Relaxed structures: amorphous SiO2/HfO2 with an oxide layer of 50% B and 50% Pb

Each slab has the added oxide between SiO2 below and HfO2 above. Learned potentials melted, quenched and relaxed it. DFT then relaxed only its middle, for up to 12 steps.

A slab (B4Hf24O106Pb4Si24), relaxed in r2SCAN:
162
Lattice="10.5 0 0 0 10.5 0 0 0 29" pbc="T T F"
O 8.869 8.301 5.19
O 10.175 5.834 5.311
O 0.759 0.532 5.447
O 6.502 7.397 5.437
O 6.655 10.052 5.44
O 0.396 3.266 5.493
O 6.299 2.237 5.576
O 8.28 4 5.591
O 0.887 8.255 5.752
Si 7.415 8.677 5.834
Si 10.03 7.358 5.878
Si 9.808 4.388 5.985
O 5.803 4.938 5.989
Si 6.811 3.659 6.183
Si 0.844 1.93 6.298
Si 6.358 0.833 6.421
Si 0.954 9.727 6.433
Si 6.037 6.415 6.632
O 2.39 1.992 6.861
O 4.859 0.7 7.137
O 2.43 9.941 7.101
O 7.738 0.859 7.32
O 4.779 7.23 7.274
O 9.678 7.114 7.441
O 10.222 1.77 7.497
O 7.6 8.695 7.476
O 10.159 9.803 7.455
Si 3.263 0.778 7.571
O 9.866 4.404 7.6
O 6.827 3.411 7.779
O 7.197 6.24 7.791
Si 9.21 0.554 7.966
Si 8.287 7.394 8.209
O 2.878 5.903 8.341
O 4.265 3.652 8.598
Si 3.914 7.117 8.617
Si 0.037 3.444 8.713
O 1.604 3.697 8.704
Si 5.829 3.399 9.048
Si 2.964 4.477 9.091
O 3.134 0.914 9.152
O 3.017 8.341 9.178
O 8.976 0.385 9.527
O 5.897 1.923 9.673
O 8.603 7.506 9.754
O 4.833 6.662 9.88
O 9.942 2.952 10.041
O 6.347 4.443 10.158
O 0.676 7.987 10.432
Si 2.236 8.364 10.632
Si 2.807 0.865 10.747
O 3.124 4.794 10.675
O 1.619 1.945 10.991
Si 9.639 7.848 10.982
Si 8.604 0.251 11.137
Si 5.799 1.529 11.249
Si 4.037 6.063 11.19
O 2.321 9.875 11.172
O 7 0.442 11.408
O 4.255 1.055 11.504
O 3.018 7.279 11.616
O 9.091 9.261 11.561
Si 0.178 2.499 11.766
Si 6.353 4.413 11.8
O 9.452 1.375 11.91
O 9.627 6.639 12.015
O 6.016 2.858 12.167
O 10.272 4.041 12.18
O 5.138 5.476 12.229
O 7.746 4.87 12.381
Si 9.304 5.207 12.813
O 0.843 2.072 13.288
B 2.093 1.939 13.779
O 2.948 3.003 13.955
O 2.559 0.71 14.215
O 0.65 9.733 14.242
O 7.621 0.059 14.31
O 9.478 5.47 14.351
B 1.877 10.033 14.69
Pb 9.611 0.869 14.934
Pb 0.08 7.412 15.1
Pb 4.771 0.788 15.326
B 3.009 3.477 15.268
B 7.558 9.607 15.274
Pb 4.514 6.129 15.414
O 2.583 4.74 15.574
O 2.612 9.356 15.612
O 5.784 4.393 15.69
O 6.331 9.229 15.794
O 8.853 9.151 15.753
O 3.353 2.684 16.324
O 0.644 8.061 17.407
O 0.673 0.063 17.521
O 4.264 0.109 17.482
O 0.622 2.856 17.476
O 7.867 2.864 17.456
O 0.633 5.367 17.535
O 4.247 8.013 17.481
O 7.715 0.115 17.63
Hf 6.237 4.178 17.568
O 4.215 5.205 17.641
O 7.882 5.392 17.567
Hf 2.315 4.121 17.684
O 7.695 8.085 17.741
Hf 2.43 9.231 17.705
Hf 5.991 9.177 17.875
Hf 9.398 9.254 17.897
Hf 9.491 4.023 17.967
O 5.739 2.507 18.722
Hf 0.72 1.42 19.002
Hf 7.683 1.468 19.026
O 2.599 2.541 19.011
Hf 4.189 1.309 19.124
Hf 4.208 6.64 19.09
Hf 0.71 6.69 19.082
Hf 7.713 6.667 19.144
O 2.443 7.793 19.201
O 9.473 2.553 19.371
O 5.903 7.769 19.392
O 9.516 7.808 19.369
O 5.95 0.038 19.541
O 9.471 0.051 19.514
O 2.403 5.249 19.493
O 6.04 5.243 19.478
O 2.463 10.489 19.451
O 9.492 5.263 19.581
O 0.71 1.159 21.19
O 4.214 1.154 21.189
O 7.718 1.158 21.193
O 0.714 6.409 21.202
O 4.216 6.404 21.198
O 7.721 6.407 21.198
O 0.717 3.882 21.398
O 4.214 3.878 21.387
O 7.719 3.881 21.392
O 0.718 9.129 21.39
O 4.219 9.127 21.384
O 7.722 9.129 21.387
Hf 2.467 4.996 21.685
Hf 5.966 4.995 21.679
Hf 9.468 4.998 21.686
Hf 2.469 10.244 21.669
Hf 5.97 10.245 21.673
Hf 9.469 10.248 21.676
Hf 0.716 2.406 22.78
Hf 4.215 2.406 22.775
Hf 7.716 2.409 22.779
Hf 0.719 7.663 22.785
Hf 4.22 7.66 22.779
Hf 7.721 7.661 22.78
O 2.464 1.113 23.14
O 5.966 1.114 23.146
O 9.466 1.116 23.15
O 2.468 3.555 23.212
O 5.963 3.555 23.202
O 9.466 3.557 23.212
O 2.469 6.367 23.156
O 5.971 6.365 23.15
O 9.468 6.368 23.16
O 2.471 8.81 23.203
O 5.97 8.807 23.201
O 9.47 8.812 23.207

A slab (B4Hf24O106Pb4Si24), relaxed in r2SCAN:
162
Lattice="10.5 0 0 0 10.5 0 0 0 29" pbc="T T F"
O 4.819 0.511 5.277
O 2.461 5.691 5.441
O 5.513 8.206 5.429
O 1.726 8.403 5.544
O 7.354 10.024 5.545
O 10.147 10.12 5.517
O 2.208 0.648 5.605
O 3.628 3.132 5.631
O 5.112 5.533 5.618
O 7.657 6.452 5.582
O 10.402 6.494 5.811
Si 5.764 9.775 5.873
Si 3.611 1.467 5.954
Si 3.704 4.766 6.044
Si 6.106 6.777 6.021
Si 1.202 9.896 6.024
Si 1.471 6.856 6.079
Si 8.765 9.824 6.362
Si 8.962 6.721 6.553
O 8.879 8.307 6.958
O 5.441 9.821 7.48
O 8.666 0.412 7.552
O 3.866 1.414 7.554
O 6.324 6.992 7.627
O 1.096 9.805 7.628
O 8.414 3.063 7.699
O 3.632 4.993 7.664
O 1.766 6.825 7.688
O 8.94 5.704 7.833
Si 7.987 1.631 8.348
Si 5.03 0.634 8.371
O 6.371 1.542 8.421
Si 3.048 6.274 8.509
Si 8.961 4.293 8.629
O 4.09 7.516 8.707
O 0.04 3.918 8.99
O 1.368 1.552 9.082
Si 5.635 7.07 9.064
Si 1.105 10.428 9.12
O 4.621 0.436 9.89
O 8.359 1.618 9.897
Si 0.864 2.847 9.94
O 5.736 5.607 9.864
O 10.154 10.257 9.882
O 8.161 4.544 10.007
O 2.502 5.946 9.964
O 6.43 8.058 10.033
O 2.112 9.579 10.057
Si 9.444 0.88 10.807
O 1.972 3.619 10.798
Si 6.924 5.16 10.915
O 10.449 2.13 11.141
Si 1.913 5.198 11.265
Si 4.791 0.062 11.452
Pb 9.706 7.58 11.484
O 4.968 9.002 11.637
O 0.415 5.625 11.671
O 7.444 6.542 11.661
Si 6.205 7.872 11.71
Si 2.313 9.526 11.685
O 3.305 0.254 12.097
O 8.708 0.412 12.136
O 6.771 4.076 12.099
O 6.071 0.752 12.177
O 2.654 8.022 12.181
O 0.857 9.842 12.315
O 2.954 5.461 12.487
O 7.253 8.834 12.548
O 5.166 6.841 12.571
Pb 9.151 3.813 12.676
Si 7.313 10.43 12.853
Si 3.565 6.899 12.957
O 9.808 8.26 13.655
Si 0.301 9.492 13.829
O 7.444 0.155 14.426
O 10.374 0.501 14.395
Pb 6.16 4.418 14.411
O 8.296 2.931 14.515
O 4.487 3.096 14.456
O 3.408 7.088 14.554
O 1.61 9.268 14.817
O 2.687 1.718 15.136
B 3.331 2.943 15.085
Hf 8.609 1.338 15.576
O 2.626 3.995 15.723
Pb 7.548 8.189 15.657
Hf 1.319 0.622 15.88
Hf 2.742 7.968 16.187
O 9.534 9.517 16.304
O 10.364 1.746 16.756
B 1.814 3.81 16.787
O 4.508 8.688 16.823
O 7.423 6.351 16.924
O 0.468 7.685 16.925
O 7.38 1.826 16.996
O 0.643 4.456 17.065
B 10.251 8.838 17.222
O 2.127 9.803 17.196
O 2.542 6.419 17.58
O 2.112 2.764 17.717
O 7.233 9.44 17.685
O 5.111 2.932 18.331
O 5.117 5.589 18.333
Hf 0.42 6.131 18.36
Hf 5.31 9.394 18.517
O 10.298 9.36 18.536
Hf 10.461 2.725 18.609
O 8.806 3.782 18.587
Hf 7.269 2.426 18.834
Hf 7.332 6.124 18.797
B 5.11 4.271 18.944
O 9.205 6.781 18.936
O 3.865 0.361 19.003
O 9.045 1.231 19.177
Hf 2.05 9.579 19.167
Hf 8.389 9.853 19.224
Hf 3.319 2.296 19.262
Hf 3.46 6.308 19.326
O 3.845 8.259 19.374
O 6.547 0.563 19.592
O 1.361 1.005 19.587
O 6.459 4.279 19.641
O 0.935 4.382 19.603
O 1.391 7.578 19.617
O 6.511 7.888 19.582
O 3.902 4.255 19.781
O 2.507 2.546 21.248
O 2.503 6.045 21.247
O 2.508 9.559 21.249
O 7.76 2.546 21.266
O 7.755 6.05 21.265
O 7.764 9.556 21.266
O 10.475 6.045 21.449
O 5.234 2.548 21.458
O 10.478 2.546 21.452
O 5.229 6.05 21.452
O 10.48 9.548 21.454
O 5.235 9.551 21.457
Hf 1.095 0.798 21.735
Hf 1.091 4.296 21.732
Hf 6.345 4.299 21.748
Hf 1.09 7.797 21.73
Hf 6.344 7.799 21.749
Hf 6.349 0.799 21.752
Hf 3.754 2.548 22.839
Hf 9.012 2.544 22.849
Hf 3.753 6.048 22.836
Hf 9.009 6.044 22.848
Hf 9.014 9.546 22.849
Hf 3.757 9.551 22.837
O 2.464 0.803 23.21
O 7.718 0.798 23.228
O 2.46 4.299 23.205
O 7.714 4.297 23.222
O 2.461 7.8 23.2
O 7.714 7.799 23.222
O 4.904 0.798 23.271
O 10.161 0.795 23.269
O 4.9 4.301 23.266
O 10.157 4.295 23.267
O 4.899 7.798 23.268
O 10.157 7.792 23.264

A slab (B4Hf24O106Pb4Si24), relaxed in r2SCAN:
162
Lattice="10.5 0 0 0 10.5 0 0 0 29" pbc="T T F"
O 3.666 2.724 5.233
O 3.032 5.545 5.156
O 1.016 7.548 5.191
O 10.329 9.98 5.382
O 8.821 7.913 5.457
O 4.324 0.111 5.618
O 6.169 8.656 5.581
O 1.853 0.997 5.764
O 6.963 6.157 5.821
Si 2.386 6.914 5.838
O 3.54 8.05 5.819
O 9.912 2.078 5.878
Si 3.625 4.202 5.923
Si 10.304 8.427 5.86
Si 3.38 1.358 6.085
Si 7.364 7.682 6.125
Si 0.332 0.782 6.2
Si 4.714 9.126 6.162
O 7.902 3.769 6.31
O 5.187 4.408 6.29
O 10.488 4.592 6.601
Si 9.413 3.357 6.745
Si 6.7 4.818 6.667
O 2.556 3.998 7.146
O 1.871 6.428 7.322
O 10.494 8.426 7.49
Si 1.29 4.928 7.558
O 3.558 1.579 7.692
O 7.48 7.823 7.724
O 0.295 0.471 7.803
O 4.841 9.188 7.764
O 9.469 2.91 8.306
O 6.757 5.049 8.278
Si 10.331 9.633 8.579
O 4.723 3.605 8.906
O 8.741 9.688 8.914
Si 4.229 2.055 9.068
O 0.905 4.565 9.072
O 5.481 0.96 9.164
Si 7.712 8.459 9.169
Si 5.103 9.862 9.209
Si 9.945 3.964 9.476
Si 6.173 4.205 9.545
O 8.96 5.227 9.485
O 6.405 9.135 9.813
O 0.53 9.496 10.001
O 7.101 3.069 10.095
O 3.219 1.707 10.29
O 8.236 7.466 10.307
O 3.912 9.706 10.274
O 6.446 5.494 10.637
Pb 7.956 1.151 10.651
Si 8.062 5.9 10.655
O 10.049 3.384 10.983
Si 3.366 0.396 11.293
Si 0.561 9.703 11.608
O 2.016 10.267 11.903
O 8.789 5.456 12.033
O 5.002 3.565 12.175
O 10.056 0.329 12.287
O 0.203 8.309 12.34
Si 9.904 4.303 12.36
O 6.814 0.698 12.466
Pb 4.457 5.545 12.534
O 4.225 0.753 12.56
O 0.828 4.858 12.863
O 8.106 8.488 12.994
Hf 5.479 2.113 13.405
O 9.459 3.301 13.523
Si 9.571 8.208 13.551
O 5.008 8.339 13.64
Hf 6.576 9.578 13.747
Si 10.007 0.511 13.951
B 8.392 2.619 14.065
O 7.181 3.171 14.163
B 1.301 4.585 14.163
O 2.023 3.434 14.332
O 9.812 6.829 14.335
O 8.676 1.305 14.406
O 0.851 1.152 14.476
O 9.929 9.494 14.534
O 5.429 5.931 14.685
O 5.895 0.498 14.91
O 4.756 2.979 15.096
O 1.123 5.508 15.149
Si 5.302 7.527 15.07
Pb 2.474 9.229 15.141
Si 1.952 2.071 15.268
B 0.276 6.594 15.321
O 3.193 0.994 15.369
O 6.723 8.205 15.485
Hf 6.049 4.351 16.005
O 4.108 7.872 16.106
O 0.386 7.464 16.336
Hf 4.958 1.358 16.503
O 1.556 2.412 16.744
O 6.567 2.553 16.939
O 7.692 4.913 17
O 2.171 9.29 17.404
O 4.883 4.774 17.479
O 5.175 10.155 17.638
Pb 7.685 7.417 17.664
O 1.81 4.859 17.843
Hf 0.284 8.775 17.915
O 9.023 9.695 17.869
Hf 3.936 8.462 18.245
O 4.137 1.975 18.294
Hf 7.728 3.369 18.446
Hf 2.365 3.08 18.453
O 5.651 7.31 18.525
O 9.223 2.11 18.565
O 3.233 6.9 19.247
O 0.139 7.375 19.162
Hf 4.937 5.544 19.328
Hf 8.552 0.457 19.389
O 6.881 1.762 19.437
Hf 5.253 0.563 19.497
O 1.601 1.552 19.455
Hf 1.348 5.806 19.461
O 6.711 4.518 19.777
O 3.678 9.693 19.848
O 3.36 4.297 19.905
O 0.128 4.35 19.947
O 6.873 9.78 19.873
O 0.2 10.15 19.871
B 1.198 0.574 20.191
O 1.657 0.405 21.543
O 5.164 0.407 21.538
O 8.667 0.401 21.547
O 1.653 5.652 21.543
O 5.162 5.652 21.539
O 8.659 5.651 21.543
O 1.657 3.128 21.732
O 5.16 3.131 21.732
O 8.658 3.123 21.732
O 1.661 8.38 21.735
O 5.165 8.382 21.723
O 8.667 8.377 21.734
Hf 3.408 4.248 22.025
Hf 6.911 4.248 22.026
Hf 10.406 4.247 22.025
Hf 3.414 9.499 22.021
Hf 6.918 9.5 22.021
Hf 10.414 9.5 22.032
Hf 1.659 1.663 23.124
Hf 5.161 1.665 23.121
Hf 8.66 1.663 23.128
Hf 1.658 6.914 23.123
Hf 5.161 6.917 23.116
Hf 8.66 6.912 23.125
O 3.416 0.375 23.489
O 6.912 0.376 23.491
O 10.415 0.374 23.504
O 3.409 5.627 23.489
O 6.911 5.626 23.495
O 10.408 5.623 23.495
O 3.415 8.066 23.546
O 6.909 8.067 23.547
O 3.409 2.816 23.552
O 6.909 2.817 23.556
O 10.408 2.815 23.552
O 10.411 8.065 23.559

A slab (B4Hf24O106Pb4Si24), relaxed in r2SCAN:
162
Lattice="10.5 0 0 0 10.5 0 0 0 29" pbc="T T F"
O 9.397 2.346 5.132
O 8.346 4.826 5.139
O 0.727 4.237 5.165
Si 9.644 3.925 5.533
O 1.41 1.772 5.601
O 10.32 10.194 5.622
O 6.551 6.678 5.745
O 3.377 3.662 5.809
Si 10.37 1.303 5.918
Si 1.814 3.294 6.012
O 2.364 9.515 6.126
Si 7.235 5.285 6.255
O 6.019 4.172 6.4
O 4.699 8.564 6.351
Si 0.819 9.331 6.577
O 4.219 6.012 6.67
Si 5.361 7.169 6.737
Si 4.443 4.417 6.793
O 0.429 7.787 6.906
O 9.6 4.135 7.12
Si 3.451 9.07 7.255
O 9.992 1.498 7.499
O 1.483 3.366 7.61
O 7.773 5.666 7.765
O 2.749 7.837 8.092
O 0.869 9.965 8.077
Si 0.24 4.218 8.239
O 4.112 3.984 8.318
Si 1.226 7.245 8.254
O 5.928 7.349 8.265
O 4.053 10.207 8.258
O 0.948 5.666 8.35
Si 10.428 0.563 8.752
Si 7.356 6.831 8.872
O 8.109 8.19 9.244
O 9.214 10.274 9.385
O 0.578 7.825 9.626
O 10.36 3.728 9.71
O 6.076 9.478 9.784
Si 4.622 10.127 9.797
O 0.79 1.318 9.918
Si 3.798 4.158 9.86
Si 7.736 9.757 9.969
O 7.358 0.949 10.206
O 4.55 1.142 10.329
O 2.463 3.329 10.267
O 7.565 5.919 10.276
O 3.575 5.691 10.357
Si 0.969 2.807 10.485
O 5.052 3.617 10.722
O 3.639 9.363 10.882
Si 0.574 7.569 11.187
B 7.537 1.61 11.339
Si 5.035 2.164 11.442
O 1.284 6.173 11.534
O 7.954 9.406 11.601
Si 8.273 6.03 11.702
O 8.763 2.057 11.773
Si 2.875 5.977 11.793
O 9.522 7.299 11.756
O 1.312 8.764 11.999
O 0.584 3.005 12.066
O 6.461 1.92 12.151
Si 2.953 8.841 12.238
O 8.895 4.678 12.307
O 3.461 7.316 12.479
O 3.919 2.261 12.633
Si 9.524 3.185 12.61
Si 8.373 8.351 12.698
O 2.932 4.734 12.782
O 7.448 6.958 12.762
Si 3.907 3.663 13.478
O 3.237 9.687 13.593
O 5.319 4.292 13.734
O 8.886 8.899 14.061
Pb 1.394 1.59 14.239
O 9.687 2.823 14.178
O 3.033 3.157 14.771
B 3.332 9.879 14.981
O 4.371 0.11 15.467
Pb 6.407 4.784 15.491
O 6.577 2.363 15.551
Pb 8.614 1.466 15.711
O 2.294 9.516 15.812
O 0.817 4.155 16.309
Pb 8.829 8.582 16.476
Hf 5.485 1.223 16.685
O 1.774 1.625 16.695
Hf 2.67 3.587 16.681
O 9.024 4.628 16.702
O 4.34 4.866 16.657
B 10.118 3.816 16.814
O 6.816 10.333 17.298
O 9.896 2.611 17.534
O 4.069 2.389 17.637
Hf 1.797 10.342 17.58
O 7.477 7.19 17.785
O 10.395 9.85 17.936
O 10.134 7.106 18.049
O 3.765 7.423 18.16
O 6.76 2.112 18.268
Hf 8.747 5.6 18.435
Hf 4.487 5.558 18.535
O 2.522 4.697 18.571
O 3.522 0.081 18.708
O 6.574 5.111 18.669
O 0.264 4.646 19.155
Hf 7.048 0.267 19.269
B 1.466 5.3 19.286
Hf 10.308 8.373 19.508
O 1.708 9.06 19.508
Hf 3.569 2.078 19.573
Hf 10.135 2.686 19.583
Hf 6.911 7.686 19.629
O 8.347 9.222 19.577
Hf 3.683 8.597 19.671
O 5.663 9.3 19.658
Hf 6.624 3.368 19.763
O 4.646 3.878 19.787
O 8.551 3.974 19.766
O 1.555 1.795 19.922
O 8.633 1.375 20.124
O 1.641 6.381 20.084
O 5.373 1.387 20.203
O 8.671 6.735 20.201
O 5.107 6.791 20.189
O 3.404 2.661 21.773
O 6.904 2.663 21.773
O 10.398 2.665 21.775
O 3.403 7.913 21.785
O 6.904 7.915 21.786
O 10.396 7.916 21.787
O 3.405 0.134 21.97
O 6.906 0.135 21.973
O 10.405 0.137 21.973
O 3.406 5.388 21.976
O 6.907 5.388 21.978
O 10.406 5.39 21.98
Hf 5.157 1.249 22.256
Hf 1.655 1.25 22.256
Hf 8.655 1.253 22.259
Hf 1.655 6.502 22.27
Hf 5.157 6.501 22.27
Hf 8.655 6.506 22.273
Hf 3.406 3.912 23.359
Hf 6.907 3.912 23.361
Hf 10.406 3.914 23.362
Hf 3.405 9.168 23.365
Hf 6.905 9.167 23.368
Hf 10.404 9.169 23.369
O 1.654 2.62 23.727
O 5.155 2.619 23.728
O 8.654 2.62 23.733
O 1.652 7.873 23.74
O 5.154 7.872 23.742
O 8.652 7.873 23.748
O 1.659 5.06 23.793
O 5.156 5.059 23.792
O 8.657 5.061 23.794
O 1.656 10.315 23.787
O 5.154 10.315 23.788
O 8.655 10.316 23.79

A slab (B4Hf24O106Pb4Si24), relaxed in r2SCAN:
162
Lattice="10.5 0 0 0 10.5 0 0 0 29" pbc="T T F"
O 9.19 0.723 5.13
O 6.332 1.3 5.11
O 3.861 0.31 5.273
O 1.359 10.039 5.356
O 3.289 8.157 5.537
O 3.444 5.372 5.689
Si 7.74 1.018 5.884
Si 2.856 9.693 5.919
Si 10.483 0.13 6.002
Si 4.929 1.329 5.963
O 4.402 2.863 6.044
Si 3.821 6.833 6.316
O 5.456 6.79 6.333
Si 3.469 4.04 6.639
O 7.414 4.981 6.603
O 1.947 3.514 6.689
O 8.003 7.577 6.699
O 7.447 10.14 6.666
O 9.841 3.925 6.837
O 0.426 1.409 6.872
O 7.867 2.301 6.871
O 9.927 9.384 6.875
Si 6.879 6.454 7.028
Si 0.567 2.962 7.263
Si 8.284 3.799 7.299
Si 8.409 9.022 7.304
O 5.157 0.792 7.497
O 3.045 9.826 7.549
O 3.082 6.84 7.794
O 3.98 4.497 8.144
O 5.314 8.679 8.317
Si 4.472 10.071 8.323
O 6.716 6.516 8.647
O 0.556 2.949 8.881
O 8.104 3.951 8.89
Si 3.32 5.779 8.931
O 8.279 9.181 8.896
Si 5.621 7.452 9.39
O 1.825 5.651 9.47
O 4.394 6.486 9.902
O 4.288 10.452 9.854
O 8.789 0.839 10.199
Si 8.897 9.732 10.245
O 2.663 1.854 10.333
O 10.37 9.098 10.339
Si 1.275 2.705 10.371
Si 8.455 4.434 10.395
O 9.719 5.489 10.379
Si 0.811 5.629 10.725
O 6.21 7.988 10.753
Si 3.234 0.417 10.997
O 7.173 5.005 11.232
O 2.241 9.606 11.191
O 0.435 1.687 11.294
O 8.812 3.179 11.343
O 1.266 4.122 11.254
Si 9.346 1.684 11.467
O 1.063 7.066 11.527
Si 0.908 8.745 11.531
O 8.107 9.368 11.614
Si 7.094 8.233 12.053
O 4.002 0.683 12.36
O 7.972 6.988 12.626
Si 7.103 5.607 12.752
O 9.03 0.961 12.858
O 0.281 9.287 12.931
O 5.566 6.126 13.045
Pb 5.067 2.324 13.226
O 5.99 8.504 13.237
B 5.18 7.381 13.512
Si 9.873 10.377 13.778
O 7.586 4.686 13.968
O 3.185 2.612 14.237
O 4.091 7.523 14.262
O 0.453 0.866 14.527
Pb 2.568 5.766 14.679
O 8.881 9.671 14.778
B 2.972 2.276 15.486
O 9.641 3.087 15.571
Pb 7.3 8.529 15.696
Pb 3.358 9.241 15.666
Si 0.195 1.867 15.765
O 6.627 2.487 15.776
Hf 7.868 3.977 15.826
O 3.901 4.734 15.972
O 1.72 2.442 16.157
O 5.745 10.111 16.204
O 2.329 7.267 16.295
O 3.804 1.641 16.397
O 6.11 5.1 16.848
O 8.289 5.954 16.871
O 10.208 0.989 17.023
Hf 5.81 1.267 17.133
B 4.554 4.886 17.151
B 7.064 5.797 17.544
O 8.174 8.592 17.93
O 8.068 3.509 18.042
O 3.743 8.771 18.003
O 4.299 3.617 18.053
O 0.665 5.843 18.059
O 4.196 5.931 18.145
Hf 2.695 2.12 18.241
Hf 2.429 7.131 18.248
O 0.619 8.391 18.272
O 7.424 0.833 18.396
Hf 9.511 7.06 18.43
Hf 9.312 1.919 18.515
O 0.735 2.958 18.477
O 4.528 1.021 18.767
O 7.045 6.105 18.866
O 2.089 0.421 19.16
Hf 7.8 9.656 19.528
Hf 4.061 9.78 19.624
O 9.561 0.34 19.747
Hf 0.717 4.57 19.672
Hf 7.78 4.456 19.84
Hf 4.127 4.631 19.809
Hf 0.691 9.628 19.801
O 9.467 5.643 19.879
O 2.384 5.702 19.905
O 2.679 3.173 20.081
O 5.929 9.091 20.075
O 9.386 3.145 20.22
O 9.397 8.331 20.167
O 2.446 8.492 20.2
O 5.945 3.745 20.253
O 0.706 1.463 21.794
O 4.202 1.464 21.796
O 7.705 1.463 21.795
O 0.706 6.714 21.799
O 4.203 6.713 21.799
O 7.702 6.715 21.799
O 0.703 3.985 21.987
O 4.204 3.986 21.992
O 7.704 3.986 21.99
O 0.703 9.235 21.99
O 4.207 9.238 21.988
O 7.703 9.235 21.993
Hf 2.453 2.867 22.28
Hf 5.953 2.868 22.28
Hf 9.454 2.867 22.279
Hf 2.455 8.118 22.283
Hf 5.952 8.116 22.285
Hf 9.454 8.117 22.284
Hf 0.704 0.202 23.376
Hf 4.205 0.202 23.377
Hf 7.704 0.201 23.378
Hf 0.704 5.451 23.378
Hf 4.203 5.451 23.381
Hf 7.704 5.451 23.378
O 5.955 1.486 23.747
O 9.454 1.487 23.748
O 2.452 1.491 23.752
O 2.451 4.3 23.806
O 5.955 4.296 23.809
O 9.454 4.298 23.807
O 2.454 6.742 23.755
O 5.951 6.737 23.755
O 9.454 6.738 23.753
O 5.953 9.545 23.814
O 9.454 9.548 23.81
O 2.455 9.552 23.805

A slab (B4Hf24O106Pb4Si24), relaxed in r2SCAN:
162
Lattice="10.5 0 0 0 10.5 0 0 0 29" pbc="T T F"
O 3.067 4.83 5.148
O 4.667 7.1 5.216
O 5.625 4.54 5.268
O 2.52 8.545 5.343
O 5.421 1.825 5.529
O 1.335 2.779 5.558
O 0.708 10.421 5.601
Si 4.436 5.567 5.662
O 0.04 7.7 5.678
O 4.965 9.688 5.661
O 9.241 5.176 5.789
O 3.071 0.876 6.049
O 7.597 3.036 6.027
Si 4.02 8.399 5.952
Si 5.995 3.208 6.133
Si 1.106 8.886 6.061
Si 1.522 1.25 6.163
Si 2.011 4.146 6.19
Si 4.64 0.647 6.295
Si 10.241 6.297 6.456
O 1.077 5.396 6.644
Si 8.636 4.002 6.758
O 4.352 5.691 7.283
O 9.753 3.099 7.499
O 2.792 3.655 7.543
O 3.855 8.33 7.582
O 1.115 1.322 7.708
O 5.402 3.393 7.657
O 1.316 8.785 7.687
O 5.012 0.699 7.879
O 7.817 4.798 7.914
O 9.558 6.74 7.875
Si 4.153 4.334 8.142
Si 10.461 2.067 8.517
Si 2.661 8.774 8.605
O 9.33 0.93 8.791
Si 8.626 5.834 8.844
Si 4.536 0.224 9.346
O 3.002 10.178 9.311
O 7.534 6.871 9.443
O 3.693 4.817 9.627
O 2.668 7.486 9.642
O 0.409 2.703 9.933
O 5.454 9.5 9.893
Si 8.553 0.689 10.164
O 9.429 5.298 10.159
O 7.299 1.738 10.261
Si 3.604 6.327 10.308
O 5.149 6.706 10.296
O 8.02 9.689 10.29
O 4.69 1.466 10.389
Si 6.655 6.67 10.776
Si 6.608 9.408 11.031
Si 6.047 1.595 11.288
O 9.559 0.968 11.402
Si 10.397 2.361 11.457
O 7.2 5.319 11.504
Si 8.804 4.987 11.646
O 6.779 7.979 11.748
O 9.299 3.481 11.943
O 3.148 6.126 11.857
O 6.278 0.143 12.063
O 6.008 2.788 12.334
O 1.068 2.181 12.511
O 9.288 5.895 12.917
O 4.002 8.077 12.942
B 3.569 6.819 13.04
Pb 2.325 4.061 13.204
B 5.479 2.789 13.617
O 4.156 2.861 13.815
O 3.493 6.078 14.189
O 7.809 4.383 14.434
Si 8.905 5.581 14.481
Pb 0.276 1.219 14.55
Pb 4.743 9.214 14.61
O 6.347 2.559 14.673
O 2.334 0.406 15.046
B 7.551 3.155 14.992
O 10.264 5.185 15.23
O 8.228 6.812 15.278
O 1.407 3.183 15.41
O 8.434 2.552 15.822
O 5.659 7.269 15.794
O 0.011 9.242 15.95
O 3.165 8.258 16.044
Pb 3.724 2.236 16.106
Si 0.797 4.448 16.243
Hf 3.791 6.257 16.255
Si 7.135 7.178 16.423
O 4.85 4.539 16.51
Hf 1.914 9.68 16.53
O 1.992 5.436 16.656
O 7.537 8.666 17.005
O 10.352 0.932 17.413
O 5.165 0.765 17.615
O 0.002 3.985 17.612
Hf 9.436 9.495 17.582
O 7.202 6.135 17.718
O 2.486 0.753 17.823
Hf 8.73 2.317 17.804
O 7.986 0.452 18.071
O 7.199 3.407 18.316
Hf 5.62 4.57 18.334
O 4.356 6.385 18.259
O 0.943 9.232 18.32
Hf 6.302 9.879 18.461
O 4.245 9.24 18.786
O 9.317 7.811 18.953
O 4.22 3.193 19.129
Hf 0.839 0.894 19.225
Hf 3.98 0.851 19.294
O 9.915 2.434 19.574
O 6.423 8.122 19.618
O 2.068 2.554 19.718
B 3.019 3.564 19.687
Hf 0.432 4.113 19.656
Hf 7.743 6.661 19.665
Hf 4.284 7.59 19.838
O 2.463 4.787 19.991
Hf 0.559 8.278 19.985
O 9.941 10.17 20.038
O 5.813 0.342 20.141
O 6.054 5.543 20.14
O 2.322 7.47 20.052
O 9.518 5.433 20.151
O 2.382 10.478 20.261
O 0.715 3.855 21.81
O 4.212 3.854 21.812
O 7.712 3.855 21.81
O 0.714 9.106 21.808
O 4.212 9.104 21.81
O 7.714 9.105 21.807
O 0.715 1.133 22.003
O 4.214 1.132 22.004
O 7.713 1.131 22.003
O 0.715 6.382 22.004
O 4.214 6.38 22.007
O 7.715 6.381 22.003
Hf 2.463 0.019 22.294
Hf 5.963 0.018 22.292
Hf 9.464 0.019 22.292
Hf 2.463 5.268 22.296
Hf 5.964 5.267 22.295
Hf 9.464 5.268 22.294
Hf 0.715 2.604 23.393
Hf 4.214 2.603 23.394
Hf 7.714 2.603 23.393
Hf 0.714 7.855 23.393
Hf 4.215 7.854 23.394
Hf 7.715 7.854 23.391
O 2.465 1.456 23.818
O 5.964 1.458 23.818
O 9.463 1.456 23.817
O 2.461 3.898 23.77
O 5.963 3.899 23.769
O 9.464 3.897 23.766
O 2.464 6.707 23.819
O 5.965 6.709 23.817
O 9.464 6.707 23.818
O 2.462 9.149 23.767
O 5.965 9.149 23.766
O 9.462 9.148 23.764
